Relaxed structures from a DFT study of these cases:
- rutile TiO2 with 2 La for Ti and 1 W for Ti in 8 formula units; lowest arrangement found, stress-free
- anatase TiO2 with 2 La for Ti and 1 W for Ti in 8 formula units; lowest arrangement found, stress-free
- α-PbO2-type TiO2 with 2 La for Ti and 1 W for Ti in 8 formula units; lowest arrangement found, stress-free

They can include metastable forms, forms that only their symmetry keeps from distorting, and reference structures, such as a clean host or a free molecule. Many lattices were held, and may come from another functional. Learned potentials proposed many of the starting structures, and made any amorphous part.

A crystal, started in the rutile structure (2 La, 16 O, 5 Ti and 1 W atoms), loosely relaxed in PBEsol with the lattice free:
24
Lattice="4.5105 4.5452 0.0552 5.3883 -5.4249 -0.6467 -4.5589 -0.0247 -6.1963" pbc="T T T"
O -0.992 -1.924 -6.488
Ti 0.486 -0.566 -6.481
Ti 5.285 -0.836 -6.061
O -1.163 3.248 -6.052
O -0.569 0.422 -5.145
Ti 2.875 1.479 -5.073
O 1.322 -1.308 -5.02
La 3.145 -3.5 -4.918
O 4.114 0.157 -4.923
O 6.213 -1.28 -4.612
O 1.547 1.086 -3.701
O 3.611 2.649 -3.733
W 0.241 -0.336 -3.588
O 1.72 -3.582 -3.068
O 3.738 -2.02 -3.129
Ti 4.898 -0.437 -3.06
O -1.022 0.431 -2.557
O 1.174 -1.081 -2.1
Ti 2.426 -2.37 -1.871
O 5.904 -1.345 -1.753
O 3.953 0.371 -1.785
La 2.22 2.523 -1.767
O 6.434 -4.158 -0.711
O 6.296 1.01 -0.311

A crystal, started in the rutile structure (2 La, 16 O, 5 Ti and 1 W atoms), loosely relaxed in PBEsol with the lattice free:
24
Lattice="4.9045 5.0972 -0.5488 4.4324 -4.6222 0.074 -4.3599 0.1699 -6.1976" pbc="T T T"
O 3.327 -1.024 -6.299
O -2.748 1.364 -6.332
O 1.587 1.817 -6.187
Ti 0.267 -4.324 -5.973
O 4.114 1.606 -5.136
O 1.344 4.383 -5.105
O 0.939 -0.923 -5.001
Ti 2.64 2.915 -5.018
W 2.59 -1.732 -4.824
O -0.683 1.453 -4.645
Ti 5.131 0.957 -3.633
O 3.139 -0.625 -3.505
O -1.128 -1.023 -3.404
O 2.025 2.403 -3.366
O 1.525 -2.856 -3.102
La 0.74 0.444 -3.042
Ti 3.277 3.616 -2.295
O 5.957 0.008 -2.158
O 4.151 1.784 -2.242
Ti 6.602 2.213 -1.612
O 3.322 -4.044 -1.197
O 0.477 -1.197 -1.219
La 4.091 0.155 -0.498
O 2.76 -1.739 -0.148

A crystal, started in the rutile structure (2 La, 16 O, 5 Ti and 1 W atoms), relaxed in PBEsol with the lattice free:
24
Lattice="4.4741 4.5194 0.0608 5.4853 -5.533 -0.6478 -4.5943 0.0407 -6.158" pbc="T T T"
O -0.964 -1.881 -6.405
O 1.724 0.983 -6.413
O -1.197 3.27 -6.028
O 1.344 -1.273 -4.994
O -0.571 0.428 -4.976
La 3.167 -3.574 -4.935
O 4.154 0.142 -4.761
Ti 2.935 1.413 -4.845
O 6.423 -1.367 -4.228
Ti 0.452 -0.496 -3.621
O 1.598 1.065 -3.599
O 3.611 2.637 -3.635
Ti 5.113 -0.644 -3.343
O 3.798 -2.069 -3.054
O 1.72 -3.576 -3.016
O -0.855 0.358 -2.146
La 2.059 2.675 -1.863
Ti 2.48 -2.437 -1.814
O 1.242 -1.077 -1.832
O 5.891 -1.358 -1.592
O 3.916 0.453 -1.581
O 6.571 -4.251 -0.729
Ti 0.059 -0.099 -0.677
W 4.88 -0.41 -0.352

A crystal, started in the rutile structure (2 La, 16 O, 5 Ti and 1 W atoms), relaxed in r2SCAN+rVV10 with the lattice free:
24
Lattice="4.4865 4.5309 0.0557 5.3984 -5.445 -0.6607 -4.556 -0.002 -6.2136" pbc="T T T"
O -0.966 -1.87 -6.471
O 1.73 0.987 -6.47
O -1.151 3.26 -6.096
O 1.34 -1.282 -5.054
La 3.092 -3.451 -4.995
O -0.56 0.427 -5.027
Ti 2.946 1.442 -4.909
O 4.162 0.172 -4.841
O 6.359 -1.357 -4.26
Ti 0.445 -0.488 -3.664
O 1.629 1.036 -3.657
O 3.633 2.645 -3.679
Ti 5.082 -0.598 -3.378
O 3.742 -1.99 -3.069
O 1.678 -3.543 -3.036
O -0.845 0.395 -2.187
O 1.217 -1.06 -1.854
La 2.093 2.618 -1.879
Ti 2.447 -2.418 -1.825
O 5.845 -1.296 -1.603
O 3.878 0.517 -1.567
O 6.475 -4.167 -0.739
Ti 0.037 -0.075 -0.694
W 4.847 -0.361 -0.355

A crystal, started in the rutile structure (2 La, 16 O, 5 Ti and 1 W atoms), relaxed in LDA with the lattice free:
24
Lattice="4.463 4.4799 0.0594 5.3537 -5.3675 -0.6483 -4.5308 -0.0096 -6.1389" pbc="T T T"
O -0.965 -1.862 -6.387
O 1.717 0.978 -6.395
O -1.151 3.204 -6.012
O 1.326 -1.265 -4.989
O -0.568 0.434 -4.958
La 3.041 -3.419 -4.919
Ti 2.921 1.408 -4.855
O 4.133 0.144 -4.793
O 6.36 -1.293 -4.197
Ti 0.422 -0.471 -3.595
O 1.605 1.038 -3.61
O 3.622 2.604 -3.644
Ti 5.049 -0.582 -3.324
O 1.64 -3.479 -2.988
O 3.724 -1.98 -3.035
O -0.864 0.366 -2.168
La 2.104 2.59 -1.858
Ti 2.43 -2.364 -1.797
O 1.206 -1.014 -1.812
O 5.811 -1.294 -1.591
O 3.853 0.509 -1.571
O 6.413 -4.079 -0.725
Ti 0.02 -0.062 -0.67
W 4.822 -0.357 -0.34

A crystal, started in the columbite structure (2 La, 16 O, 5 Ti and 1 W atoms), loosely relaxed in PBEsol with the lattice free:
24
Lattice="0.1453 -0.0088 5.1643 4.7477 5.7339 0.1243 -4.7315 5.7204 -0.1445" pbc="T T T"
O 1.468 8.85 0.133
O -0.981 4.925 0.384
O -1.14 2.078 0.512
O 3.571 5.125 0.802
Ti 2.294 3.891 1.262
La 0.143 7.02 1.306
Ti -0.1 0.891 1.402
Ti -2.166 3.856 1.397
O -3.425 5.113 1.787
O 1.311 2.081 2.222
O 1.156 4.914 2.209
O -1.304 8.886 2.499
O 1.54 8.279 2.715
O -1.073 3.619 3.065
O -1.178 6.305 3.229
O 3.824 6.48 3.151
W -2.4 7.588 3.671
Ti 0.121 4.682 3.937
La 0.199 10.08 3.885
Ti 2.595 7.582 4.119
O 1.374 6.282 4.506
O -3.502 6.522 4.635
O 1.406 3.521 4.687
O -1.217 8.226 5.047

A crystal, started in the columbite structure (La2Ti5WO16), relaxed in PBEsol with the lattice free:
{"group": "C2", "cell": {"a": 9.435, "b": 11.435, "c": 5.195, "beta": 93.68}, "sites": [["La", "2a", 0, 0.3852, 0], ["La", "2b", 0, 0.1189, 0.5], ["O", "4c", 0.1063, 0.9304, 0.3247], ["O", "4c", 0.1117, 0.5687, 0.8307], ["O", "4c", 0.123, 0.8147, 0.8578], ["O", "4c", 0.1257, 0.0494, 0.8865], ["O", "4c", 0.127, 0.6831, 0.3432], ["O", "4c", 0.1314, 0.4478, 0.3853], ["O", "4c", 0.147, 0.2761, 0.7374], ["O", "4c", 0.1534, 0.2239, 0.2376], ["Ti", "2b", 0, 0.5866, 0.5], ["Ti", "4c", 0.2314, 0.6613, 0.027], ["Ti", "4c", 0.2461, 0.8324, 0.5232], ["W", "2a", 0, 0.9188, 0]]}

A crystal, started in the columbite structure (La2Ti5WO16), loosely relaxed in r2SCAN+rVV10 with the lattice free:
{"group": "C2", "cell": {"a": 9.436, "b": 11.466, "c": 5.209, "beta": 93.59}, "sites": [["La", "2a", 0, 0.3857, 0], ["La", "2b", 0, 0.1184, 0.5], ["O", "4c", 0.1064, 0.9304, 0.323], ["O", "4c", 0.112, 0.5691, 0.8302], ["O", "4c", 0.1222, 0.8151, 0.8573], ["O", "4c", 0.126, 0.049, 0.8872], ["O", "4c", 0.1264, 0.6833, 0.3435], ["O", "4c", 0.1325, 0.4478, 0.3861], ["O", "4c", 0.148, 0.2763, 0.738], ["O", "4c", 0.1546, 0.2238, 0.2382], ["Ti", "2b", 0, 0.5867, 0.5], ["Ti", "4c", 0.2317, 0.6609, 0.026], ["Ti", "4c", 0.2455, 0.8325, 0.5217], ["W", "2a", 0, 0.9182, 0]]}

A crystal, started in the columbite structure (La2Ti5WO16), loosely relaxed in LDA with the lattice free:
{"group": "C2", "cell": {"a": 9.354, "b": 11.317, "c": 5.156, "beta": 93.69}, "sites": [["La", "2a", 0, 0.3852, 0], ["La", "2b", 0, 0.119, 0.5], ["O", "4c", 0.1058, 0.9301, 0.3267], ["O", "4c", 0.111, 0.5685, 0.8311], ["O", "4c", 0.1236, 0.8134, 0.8578], ["O", "4c", 0.1262, 0.0488, 0.8876], ["O", "4c", 0.1267, 0.6845, 0.3438], ["O", "4c", 0.1317, 0.4486, 0.3864], ["O", "4c", 0.1467, 0.2754, 0.736], ["O", "4c", 0.1524, 0.2241, 0.2358], ["Ti", "2b", 0, 0.5852, 0.5], ["Ti", "4c", 0.23, 0.663, 0.0277], ["Ti", "4c", 0.2449, 0.8316, 0.5249], ["W", "2a", 0, 0.9201, 0]]}
